Relaxed surfaces of Ta2In2C (P63/mmc)

Miller indices refer to the conventional cell with roughly a = 3.2 Å, c = 19.9 Å. A slab's termination, or an adsorbate's site, needn't be the most stable one. Unless it was free, the lattice is the bulk crystal's, which may come from another functional.

A (0001) slab (2 C, 4 In and 4 Ta atoms), relaxed in r2SCAN:
10
Lattice="3.1774 0 0 -1.5887 2.7517 0 0 0 32.0588" pbc="T T F"
In 1.589 0.917 7.374
Ta 0 1.834 9.855
C 0 0 11.045
Ta 1.589 0.917 12.233
In 0 1.834 14.619
In 0 1.834 17.44
Ta 1.589 0.917 19.825
C 0 0 21.013
Ta 0 1.834 22.204
In 1.589 0.917 24.685
